Relaxed crystal structures

SrPtAl (P4/nmm), relaxed in r2SCAN:
{"group": "P4/nmm", "origin": 2, "cell": {"a": 4.312, "c": 7.579}, "sites": [["Al", "2a", 0.75, 0.25, 0], ["Pt", "2c", 0.25, 0.25, 0.1786], ["Sr", "2c", 0.25, 0.25, 0.6582]]}

SrAuAl (Pnma), relaxed in r2SCAN:
{"group": "Pnma", "cell": {"a": 7.611, "b": 4.707, "c": 7.901}, "sites": [["Sr", "4c", 0.0177, 0.25, 0.6785], ["Al", "4c", 0.149, 0.25, 0.0697], ["Au", "4c", 0.3003, 0.25, 0.3859]]}

SrAuAl (P213), relaxed in r2SCAN:
{"group": "P2_13", "cell": {"a": 6.827}, "sites": [["Sr", "4a", 0.1438, 0.1438, 0.1438], ["Au", "4a", 0.421, 0.421, 0.421], ["Al", "4a", 0.8401, 0.8401, 0.8401]]}

SrAuAl (P4/nmm), relaxed in r2SCAN:
{"group": "P4/nmm", "origin": 2, "cell": {"a": 4.455, "c": 7.457}, "sites": [["Al", "2a", 0.75, 0.25, 0], ["Au", "2c", 0.25, 0.25, 0.1875], ["Sr", "2c", 0.25, 0.25, 0.6584]]}

SrAgAl (P213), relaxed in r2SCAN:
{"group": "P2_13", "cell": {"a": 6.902}, "sites": [["Sr", "4a", 0.1382, 0.1382, 0.1382], ["Ag", "4a", 0.4192, 0.4192, 0.4192], ["Al", "4a", 0.8358, 0.8358, 0.8358]]}

SrAuAl (I41md), relaxed in r2SCAN:
{"group": "I4_1md", "cell": {"a": 4.623, "c": 14.722}, "sites": [["Sr", "4a", 0, 0, 0], ["Au", "4a", 0, 0, 0.5909], ["Al", "4a", 0, 0, 0.4179]]}

SrAuAl (Imm2), relaxed in r2SCAN:
{"group": "Imm2", "cell": {"a": 4.568, "b": 8.051, "c": 7.985}, "sites": [["Sr", "2a", 0, 0, 0.54], ["Sr", "2b", 0, 0.5, 0.4484], ["Al", "4d", 0, 0.1837, 0.1668], ["Au", "4d", 0, 0.2795, 0.8358]]}
